Relaxed structures: P-4m2 InGaSb2(100) [zincblende (110)] on P21/c ZnAs2(010)

5 cells of InGaSb2(100) on 2 of ZnAs2(010), with [01-1] along [001]; the film is strained by +4.2% and −2.4% in the plane and −1.1% along its normal. The learned potential PET-MAD placed the film on the substrate, for up to three pairs of terminations. DFT then relaxed up to 6 Å on each side of the interface, with the rest of the substrate held and the rest of the film rigid, and the same atoms of each slab alone.

The interface (96 As, 25 Ga, 25 In, 50 Sb and 48 Zn atoms), relaxed in r2SCAN+rVV10:
244
Lattice="7.9776 0 0 3.9823 18.0873 0 0 0 57.6" pbc="T T F"
As 2.816 2.273 6.525
As 8.796 11.316 6.525
As 7.135 2.181 6.574
As 5.137 11.225 6.574
As 0.96 3.699 7.251
As 6.94 12.742 7.251
Zn 4.984 3.024 7.406
Zn 2.987 12.068 7.406
As 2.988 0.725 8.403
As 8.968 9.768 8.403
As 7.011 0.692 8.508
As 5.014 9.736 8.508
Zn 2.973 8.605 8.919
Zn 8.953 17.649 8.919
Zn 7.021 8.571 8.972
Zn 5.023 17.614 8.972
Zn 1.009 3.545 9.672
Zn 6.989 12.589 9.672
As 4.984 3.462 9.888
As 2.986 12.506 9.888
As 2.959 2.175 10.398
As 7.024 2.215 10.438
As 8.939 11.218 10.398
As 5.026 11.258 10.438
As 3.027 6.847 10.567
As 6.956 6.784 10.552
As 4.958 15.827 10.552
As 9.007 15.89 10.567
As 8.998 5.53 11.07
As 7 14.574 11.07
Zn 4.974 5.451 11.264
Zn 10.954 14.495 11.264
As 6.978 8.435 12.348
As 4.98 17.479 12.348
Zn 2.991 0.737 12.389
Zn 6.98 0.737 12.38
As 2.989 8.435 12.421
Zn 4.983 9.78 12.38
Zn 8.971 9.78 12.389
As 8.969 17.479 12.421
Zn 8.968 5.524 13.526
Zn 6.97 14.567 13.526
As 4.995 5.555 13.723
As 10.975 14.598 13.723
As 2.977 6.844 14.239
As 6.996 6.885 14.212
As 4.999 15.929 14.212
As 8.957 15.888 14.239
As 3.003 2.2 14.355
As 6.961 2.159 14.382
As 4.963 11.202 14.382
As 8.983 11.243 14.355
As 0.985 3.489 14.871
As 6.965 12.533 14.871
Zn 4.99 3.52 15.069
Zn 2.992 12.564 15.069
As 2.991 0.608 16.174
As 6.98 0.608 16.246
Zn 2.989 8.307 16.205
Zn 6.977 8.307 16.214
As 4.982 9.652 16.246
As 8.971 9.652 16.174
Zn 4.98 17.351 16.214
Zn 8.968 17.351 16.205
Zn 1.001 3.52 17.351
Zn 6.981 12.564 17.351
As 4.974 3.489 17.548
As 2.976 12.533 17.548
As 2.972 2.159 18.038
As 8.952 11.202 18.038
As 6.992 2.2 18.065
As 4.994 11.243 18.065
As 6.966 6.844 18.18
As 3.008 6.885 18.208
As 4.968 15.888 18.18
As 8.988 15.929 18.208
As 8.984 5.555 18.697
As 6.986 14.598 18.697
Zn 4.979 5.524 18.894
Zn 10.959 14.567 18.894
Zn 2.991 0.737 20.04
Zn 6.98 0.737 20.031
As 6.978 8.435 19.999
Zn 4.983 9.78 20.031
Zn 8.971 9.78 20.04
As 4.98 17.479 19.999
As 2.989 8.435 20.072
As 8.969 17.479 20.072
Zn 8.968 5.524 21.177
Zn 6.97 14.567 21.177
As 4.995 5.555 21.374
As 10.975 14.598 21.374
As 2.977 6.844 21.89
As 6.996 6.885 21.863
As 4.999 15.929 21.863
As 8.957 15.888 21.89
As 3.003 2.2 22.006
As 6.961 2.159 22.033
As 4.963 11.202 22.033
As 8.983 11.243 22.006
As 0.985 3.489 22.523
As 6.965 12.533 22.523
Zn 4.99 3.52 22.72
Zn 2.992 12.564 22.72
As 2.991 0.608 23.825
As 8.971 9.652 23.825
As 6.98 0.608 23.897
Zn 2.989 8.307 23.857
Zn 6.977 8.307 23.865
As 4.982 9.652 23.897
Zn 4.98 17.351 23.865
Zn 8.968 17.351 23.857
Zn 1.013 3.355 24.967
As 4.958 3.393 25.102
Zn 6.991 12.49 25.063
As 2.987 12.45 25.221
As 7.08 6.761 25.637
As 2.995 2.106 25.742
As 6.951 2.179 25.776
As 3.155 6.863 25.774
As 8.988 11.1 25.833
As 5.003 11.162 25.82
As 8.917 15.946 25.859
As 4.936 16.002 25.895
As 9.101 5.509 26.011
Zn 5.117 5.462 26.234
As 6.926 14.602 26.392
Zn 10.928 14.576 26.391
As 7.039 8.195 27.566
As 8.876 17.474 27.749
As 4.879 17.706 27.693
As 3.217 8.193 27.811
Zn 6.786 0.878 27.944
Zn 9.115 9.364 27.923
Zn 5.131 9.688 27.917
Zn 2.954 0.92 27.964
Zn 8.928 5.582 28.405
As 5.299 4.827 28.535
As 11 14.448 28.86
Zn 6.968 14.495 28.901
As 3.278 6.044 29.098
As 4.934 15.95 29.334
As 6.839 6.503 29.357
As 9.013 15.78 29.448
In 3.22 2.406 30.263
In 5.972 9.972 30.435
Sb 6.091 1.945 30.538
Sb 8.838 9.456 30.769
Sb 6.6 12.751 30.842
In 3.93 13.458 31.277
In 9.625 17.442 31.427
Sb 3.05 5.226 31.549
In 8.623 6.772 31.479
Sb 4.163 16.259 31.82
Sb 1.848 1.913 32.925
Ga 7.24 2.65 32.925
Sb 4.743 9.064 32.927
Ga 2.196 9.913 33.077
Ga 7.746 13.593 33.106
Sb 7.076 5.331 33.258
Ga 4.669 6.427 33.281
Sb 10.218 12.56 33.254
Sb 8.049 16.238 33.366
Ga 5.74 17.447 33.498
Sb 5.893 1.96 35.24
In 6.212 9.919 35.228
In 3.152 2.743 35.306
Sb 8.942 9.126 35.333
Sb 6.578 12.725 35.347
In 3.894 13.575 35.334
Sb 3.39 5.542 35.432
In 8.672 6.334 35.366
Sb 4.234 16.38 35.435
In 9.562 17.276 35.467
Sb 1.625 1.798 37.553
Ga 7.102 2.751 37.553
Sb 7.208 5.416 37.553
Ga 4.708 6.369 37.553
Sb 4.813 9.033 37.553
Ga 2.313 9.986 37.553
Sb 10.396 12.651 37.553
Ga 7.896 13.604 37.553
Sb 8.002 16.268 37.553
Ga 5.502 17.221 37.553
Sb 5.811 1.918 39.751
In 3.115 2.742 39.752
Sb 3.416 5.535 39.751
In 8.698 6.36 39.752
Sb 8.999 9.153 39.751
In 6.304 9.977 39.752
Sb 6.605 12.77 39.751
In 3.909 13.595 39.752
Sb 4.21 16.388 39.751
In 9.492 17.212 39.752
Sb 1.625 1.798 41.951
Ga 7.102 2.751 41.95
Sb 7.208 5.416 41.951
Ga 4.708 6.369 41.95
Sb 4.813 9.033 41.951
Ga 2.313 9.986 41.95
Sb 10.396 12.651 41.951
Ga 7.896 13.604 41.95
Sb 8.002 16.268 41.951
Ga 5.502 17.221 41.95
Sb 5.811 1.918 44.148
In 3.115 2.742 44.15
Sb 3.416 5.535 44.148
In 8.698 6.36 44.15
Sb 8.999 9.153 44.148
In 6.304 9.977 44.15
Sb 6.605 12.77 44.148
In 3.909 13.595 44.15
Sb 4.21 16.388 44.148
In 9.492 17.212 44.15
Sb 1.625 1.798 46.348
Ga 7.102 2.751 46.347
Sb 7.208 5.416 46.348
Ga 4.708 6.369 46.347
Sb 4.813 9.033 46.348
Ga 2.313 9.986 46.347
Sb 10.396 12.651 46.348
Ga 7.896 13.604 46.347
Sb 8.002 16.268 46.348
Ga 5.502 17.221 46.347
Sb 5.752 1.891 48.488
Sb 3.357 5.508 48.488
Sb 8.94 9.126 48.488
Sb 6.545 12.743 48.488
Sb 4.151 16.361 48.488
In 3.044 2.709 48.652
In 8.627 6.327 48.652
In 6.232 9.944 48.652
In 3.838 13.561 48.652
In 9.421 17.179 48.652
Ga 7.46 2.997 50.15
Ga 5.065 6.615 50.15
Ga 2.671 10.232 50.15
Ga 8.254 13.85 50.15
Ga 5.859 17.467 50.15
Sb 1.704 1.865 51.023
Sb 7.287 5.482 51.023
Sb 4.893 9.099 51.023
Sb 10.476 12.717 51.023
Sb 8.081 16.334 51.023

The strained slab of P-4m2 InGaSb2(100) [zincblende (110)] alone (25 Ga, 25 In and 50 Sb atoms), relaxed in r2SCAN+rVV10:
100
Lattice="7.9776 0 0 3.9823 18.0873 0 0 0 33.6" pbc="T T F"
Sb 6.022 1.943 6.684
Sb 3.628 5.56 6.684
Sb 9.21 9.178 6.684
Sb 6.816 12.796 6.684
Sb 4.421 16.413 6.684
In 3.534 2.9 7.433
In 9.118 6.518 7.433
In 6.723 10.135 7.433
In 4.329 13.752 7.433
In 9.911 17.37 7.433
Ga 7.099 2.639 9.018
Ga 4.704 6.256 9.018
Ga 2.31 9.874 9.018
Ga 7.893 13.491 9.018
Ga 5.498 17.109 9.018
Sb 1.629 1.689 9.059
Sb 7.212 5.306 9.059
Sb 4.818 8.924 9.059
Sb 10.401 12.541 9.059
Sb 8.006 16.158 9.059
Sb 5.856 1.84 11.261
In 3.146 2.658 11.261
Sb 3.461 5.458 11.261
In 8.728 6.276 11.261
Sb 9.044 9.075 11.261
In 6.334 9.893 11.261
Sb 6.649 12.693 11.261
In 3.939 13.511 11.261
Sb 4.255 16.31 11.261
In 9.522 17.128 11.261
Sb 1.651 1.721 13.46
Ga 7.128 2.674 13.46
Sb 7.234 5.339 13.46
Ga 4.733 6.292 13.46
Sb 4.839 8.956 13.46
Ga 2.339 9.909 13.46
Sb 10.422 12.573 13.46
Ga 7.922 13.527 13.46
Sb 8.027 16.191 13.46
Ga 5.527 17.144 13.46
Sb 5.837 1.84 15.658
In 3.141 2.665 15.659
Sb 3.442 5.458 15.658
In 8.724 6.282 15.659
Sb 9.025 9.075 15.658
In 6.329 9.9 15.659
Sb 6.63 12.693 15.658
In 3.935 13.517 15.659
Sb 4.236 16.31 15.658
In 9.518 17.135 15.659
Sb 1.651 1.721 17.857
Ga 7.128 2.674 17.857
Sb 7.234 5.339 17.857
Ga 4.733 6.292 17.857
Sb 4.839 8.956 17.857
Ga 2.339 9.909 17.857
Sb 10.422 12.573 17.857
Ga 7.922 13.527 17.857
Sb 8.027 16.191 17.857
Ga 5.527 17.144 17.857
Sb 5.837 1.84 20.055
In 3.141 2.665 20.056
Sb 3.442 5.458 20.055
In 8.724 6.282 20.056
Sb 9.025 9.075 20.055
In 6.329 9.9 20.056
Sb 6.63 12.693 20.055
In 3.935 13.517 20.056
Sb 4.236 16.31 20.055
In 9.518 17.135 20.056
Sb 1.651 1.721 22.255
Ga 7.128 2.674 22.254
Sb 7.234 5.339 22.255
Ga 4.733 6.292 22.254
Sb 4.839 8.956 22.255
Ga 2.339 9.909 22.254
Sb 10.422 12.573 22.255
Ga 7.922 13.527 22.254
Sb 8.027 16.191 22.255
Ga 5.527 17.144 22.254
Sb 5.777 1.814 24.395
Sb 3.383 5.431 24.395
Sb 8.966 9.049 24.395
Sb 6.571 12.666 24.395
Sb 4.176 16.284 24.395
In 3.07 2.632 24.559
In 8.653 6.249 24.559
In 6.258 9.867 24.559
In 3.864 13.484 24.559
In 9.447 17.102 24.559
Ga 7.485 2.92 26.057
Ga 5.091 6.538 26.057
Ga 2.696 10.155 26.057
Ga 8.279 13.773 26.057
Ga 5.885 17.39 26.057
Sb 1.73 1.787 26.93
Sb 7.313 5.405 26.93
Sb 4.918 9.022 26.93
Sb 10.501 12.64 26.93
Sb 8.107 16.257 26.93

The interface (96 As, 25 Ga, 25 In, 50 Sb and 48 Zn atoms), relaxed in r2SCAN+rVV10:
244
Lattice="7.9776 0 0 3.9823 18.0873 0 0 0 57.6" pbc="T T F"
As 7.135 2.181 6.642
As 2.816 2.273 6.593
As 5.137 11.225 6.642
As 8.796 11.316 6.593
As 0.96 3.699 7.319
As 6.94 12.742 7.319
Zn 4.984 3.024 7.474
Zn 2.987 12.068 7.474
As 2.988 0.725 8.471
As 8.968 9.768 8.471
As 7.011 0.692 8.576
As 5.014 9.736 8.576
Zn 2.973 8.605 8.986
Zn 7.021 8.571 9.04
Zn 5.023 17.614 9.04
Zn 8.953 17.649 8.986
Zn 1.009 3.545 9.739
Zn 6.989 12.589 9.739
As 4.984 3.462 9.955
As 2.986 12.506 9.955
As 2.959 2.175 10.466
As 7.024 2.215 10.505
As 8.939 11.218 10.466
As 5.026 11.258 10.505
As 3.027 6.847 10.634
As 6.956 6.784 10.62
As 4.958 15.827 10.62
As 9.007 15.89 10.634
As 8.998 5.53 11.138
As 7 14.574 11.138
Zn 4.974 5.451 11.331
Zn 10.954 14.495 11.331
Zn 6.98 0.737 12.447
As 6.978 8.435 12.416
Zn 4.983 9.78 12.447
As 4.98 17.479 12.416
Zn 2.991 0.737 12.456
As 2.989 8.435 12.488
Zn 8.971 9.78 12.456
As 8.969 17.479 12.488
Zn 8.968 5.524 13.593
Zn 6.97 14.567 13.593
As 4.995 5.555 13.79
As 10.975 14.598 13.79
As 2.977 6.844 14.307
As 6.996 6.885 14.28
As 4.999 15.929 14.28
As 8.957 15.888 14.307
As 3.003 2.2 14.422
As 6.961 2.159 14.45
As 4.963 11.202 14.45
As 8.983 11.243 14.422
As 0.985 3.489 14.939
As 6.965 12.533 14.939
Zn 4.99 3.52 15.136
Zn 2.992 12.564 15.136
As 2.991 0.608 16.241
As 8.971 9.652 16.241
As 6.98 0.608 16.314
Zn 2.989 8.307 16.273
Zn 6.977 8.307 16.282
As 4.982 9.652 16.314
Zn 4.98 17.351 16.282
Zn 8.968 17.351 16.273
Zn 1.001 3.52 17.419
Zn 6.981 12.564 17.419
As 4.974 3.489 17.616
As 2.976 12.533 17.616
As 2.972 2.159 18.105
As 6.992 2.2 18.132
As 4.994 11.243 18.132
As 8.952 11.202 18.105
As 6.966 6.844 18.248
As 4.968 15.888 18.248
As 3.008 6.885 18.275
As 8.988 15.929 18.275
As 8.984 5.555 18.764
As 6.986 14.598 18.764
Zn 4.979 5.524 18.962
Zn 10.959 14.567 18.962
Zn 2.991 0.737 20.107
Zn 6.98 0.737 20.099
As 2.989 8.435 20.139
As 6.978 8.435 20.067
Zn 4.983 9.78 20.099
Zn 8.971 9.78 20.107
As 4.98 17.479 20.067
As 8.969 17.479 20.139
Zn 8.968 5.524 21.244
Zn 6.97 14.567 21.244
As 4.995 5.555 21.441
As 10.975 14.598 21.441
As 6.996 6.885 21.931
As 4.999 15.929 21.931
As 2.977 6.844 21.958
As 8.957 15.888 21.958
As 3.003 2.2 22.073
As 6.961 2.159 22.101
As 4.963 11.202 22.101
As 8.983 11.243 22.073
As 0.985 3.489 22.59
As 6.965 12.533 22.59
Zn 4.99 3.52 22.787
Zn 2.992 12.564 22.787
As 2.991 0.608 23.892
Zn 2.989 8.307 23.924
Zn 6.977 8.307 23.933
As 8.971 9.652 23.892
Zn 4.98 17.351 23.933
Zn 8.968 17.351 23.924
As 6.98 0.608 23.965
As 4.982 9.652 23.965
Zn 0.974 3.44 25.01
Zn 6.962 12.512 25.135
As 4.946 3.486 25.182
As 2.983 12.416 25.306
As 2.961 2.179 25.737
As 6.916 2.235 25.811
As 7.136 6.747 25.776
As 3.2 6.908 25.863
As 5.021 11.144 25.9
As 8.957 11.107 25.906
As 8.827 15.876 25.881
As 4.795 16.047 25.969
As 1.235 5.508 26.158
Zn 10.849 14.537 26.447
Zn 5.133 5.482 26.483
As 6.773 14.64 26.489
Zn 2.808 0.484 27.467
As 7.152 8.182 27.7
As 8.872 17.483 27.695
As 4.565 17.823 27.743
As 3.157 8.331 27.844
Zn 5.174 9.614 28.023
Zn 6.443 1.29 28.097
Zn 9.092 9.58 28.192
Zn 1.468 5.002 28.549
As 5.212 5.058 28.881
Zn 6.622 14.532 29
As 10.843 14.654 28.975
As 7.325 6.234 29.168
As 3.297 6.475 29.374
As 8.731 15.874 29.462
As 4.71 16.204 29.501
Ga 5.239 2.572 30.087
Sb 2.418 3.195 30.457
Ga 8.417 9.795 30.614
Sb 5.735 10.327 30.571
Ga 6.004 12.954 30.73
Sb 9.188 17.677 31.299
Sb 3.493 13.843 31.441
Sb 8.096 7.136 31.471
Ga 2.412 5.706 31.56
Ga 11.55 16.507 31.708
Sb 6.259 2.906 32.789
In 1.07 2.322 32.869
In 4.285 9.496 32.895
Sb 9.517 10.18 33.093
Sb 7.009 13.778 33.14
In 6.522 5.651 33.28
In 7.56 16.506 33.268
Sb 3.951 6.712 33.41
In 9.626 12.913 33.372
Sb 5.008 17.652 33.502
Ga 5.067 2.217 35.228
Sb 2.511 3.128 35.239
Ga 8.234 9.381 35.325
Sb 5.703 10.315 35.257
Sb 8.112 6.706 35.376
Ga 5.839 12.97 35.38
Sb 3.355 13.998 35.35
Ga 11.443 16.665 35.427
Sb 8.975 17.627 35.408
Ga 2.617 5.766 35.466
In 1.069 2.175 37.554
Sb 6.351 2.999 37.553
In 6.652 5.792 37.554
Sb 3.957 6.617 37.553
In 4.258 9.41 37.554
Sb 9.54 10.234 37.553
In 9.841 13.027 37.554
Sb 7.145 13.852 37.553
In 7.446 16.645 37.554
Sb 4.75 17.469 37.553
Ga 5.06 2.166 39.752
Sb 2.559 3.119 39.752
Ga 2.665 5.783 39.752
Sb 8.143 6.736 39.752
Ga 8.248 9.401 39.752
Sb 5.748 10.354 39.752
Ga 5.854 13.018 39.752
Sb 3.353 13.971 39.752
Ga 11.437 16.636 39.752
Sb 8.936 17.588 39.752
In 1.069 2.175 41.951
Sb 6.351 2.999 41.95
In 6.652 5.792 41.951
Sb 3.957 6.617 41.95
In 4.258 9.41 41.951
Sb 9.54 10.234 41.95
In 9.841 13.027 41.951
Sb 7.145 13.852 41.95
In 7.446 16.645 41.951
Sb 4.75 17.469 41.95
Ga 5.06 2.166 44.149
Sb 2.559 3.119 44.15
Ga 2.665 5.783 44.149
Sb 8.143 6.736 44.15
Ga 8.248 9.401 44.149
Sb 5.748 10.354 44.15
Ga 5.854 13.018 44.149
Sb 3.353 13.971 44.15
Ga 11.437 16.636 44.149
Sb 8.936 17.588 44.15
In 1.069 2.175 46.349
Sb 6.351 2.999 46.348
In 6.652 5.792 46.349
Sb 3.957 6.617 46.348
In 4.258 9.41 46.349
Sb 9.54 10.234 46.348
In 9.841 13.027 46.349
Sb 7.145 13.852 46.348
In 7.446 16.645 46.349
Sb 4.75 17.469 46.348
Sb 2.605 3.137 48.546
Sb 8.188 6.754 48.546
Sb 5.794 10.372 48.546
Sb 3.399 13.989 48.546
Sb 8.982 17.607 48.546
Ga 5.109 2.184 48.601
Ga 2.714 5.801 48.601
Ga 8.297 9.419 48.601
Ga 5.902 13.036 48.601
Ga 11.486 16.654 48.601
In 0.701 1.916 50.164
In 6.284 5.533 50.164
In 3.889 9.151 50.164
In 9.472 12.768 50.164
In 7.078 16.386 50.164
Sb 6.206 2.88 50.938
Sb 3.812 6.497 50.938
Sb 9.395 10.115 50.938
Sb 7 13.732 50.938
Sb 4.606 17.35 50.938

The strained slab of P-4m2 InGaSb2(100) [zincblende (110)] alone (25 Ga, 25 In and 50 Sb atoms), relaxed in r2SCAN+rVV10:
100
Lattice="7.9776 0 0 3.9823 18.0873 0 0 0 33.6" pbc="T T F"
Sb 2.425 3.028 6.666
Sb 8.006 6.646 6.665
Sb 5.611 10.263 6.664
Sb 3.216 13.879 6.663
Sb 8.801 17.495 6.663
Ga 4.646 1.891 7.539
Ga 2.249 5.511 7.54
Ga 7.832 9.128 7.54
Ga 5.438 12.745 7.539
Ga 11.022 16.361 7.54
In 1.071 2.173 9.025
In 6.654 5.79 9.025
In 4.259 9.409 9.025
In 9.843 13.026 9.024
In 7.448 16.643 9.024
Sb 6.352 2.998 9.226
Sb 3.957 6.616 9.226
Sb 9.54 10.233 9.226
Sb 7.146 13.85 9.226
Sb 4.752 17.468 9.226
Sb 2.495 3.091 11.318
Sb 8.078 6.708 11.318
Sb 5.683 10.326 11.318
Sb 3.288 13.943 11.318
Sb 8.871 17.56 11.318
Ga 5.008 2.142 11.388
Ga 2.613 5.759 11.388
Ga 8.196 9.377 11.388
Ga 5.801 12.995 11.388
Ga 11.384 16.612 11.388
In 1.028 2.162 13.555
Sb 6.311 2.987 13.554
In 6.612 5.78 13.555
Sb 3.916 6.604 13.554
In 4.217 9.397 13.555
Sb 9.499 10.222 13.554
In 9.8 13.015 13.555
Sb 7.104 13.839 13.554
In 7.405 16.632 13.555
Sb 4.71 17.457 13.554
Ga 5.019 2.153 15.753
Sb 2.519 3.106 15.753
Ga 2.625 5.771 15.753
Sb 8.102 6.724 15.753
Ga 8.208 9.388 15.753
Sb 5.707 10.341 15.753
Ga 5.813 13.005 15.753
Sb 3.313 13.959 15.753
Ga 11.396 16.623 15.753
Sb 8.896 17.576 15.753
In 1.028 2.162 17.952
Sb 6.311 2.987 17.951
In 6.612 5.78 17.952
Sb 3.916 6.604 17.951
In 4.217 9.397 17.952
Sb 9.499 10.222 17.951
In 9.8 13.015 17.952
Sb 7.104 13.839 17.951
In 7.405 16.632 17.952
Sb 4.71 17.457 17.951
Ga 5.019 2.153 20.15
Sb 2.519 3.106 20.151
Ga 2.625 5.771 20.15
Sb 8.102 6.724 20.151
Ga 8.208 9.388 20.15
Sb 5.707 10.341 20.151
Ga 5.813 13.005 20.15
Sb 3.313 13.959 20.151
Ga 11.396 16.623 20.15
Sb 8.896 17.576 20.151
In 1.028 2.162 22.349
Sb 6.311 2.987 22.348
In 6.612 5.78 22.349
Sb 3.916 6.604 22.348
In 4.217 9.397 22.349
Sb 9.499 10.222 22.348
In 9.8 13.015 22.349
Sb 7.104 13.839 22.348
In 7.405 16.632 22.349
Sb 4.71 17.457 22.348
Sb 2.565 3.124 24.547
Sb 8.148 6.742 24.547
Sb 5.753 10.359 24.547
Sb 3.358 13.977 24.547
Sb 8.941 17.594 24.547
Ga 5.068 2.171 24.602
Ga 2.674 5.789 24.602
Ga 8.257 9.406 24.602
Ga 5.862 13.024 24.602
Ga 11.445 16.641 24.602
In 0.66 1.904 26.165
In 6.243 5.521 26.165
In 3.849 9.138 26.165
In 9.432 12.756 26.165
In 7.037 16.373 26.165
Sb 6.166 2.868 26.939
Sb 3.771 6.485 26.939
Sb 9.354 10.102 26.939
Sb 6.959 13.72 26.939
Sb 4.565 17.337 26.939
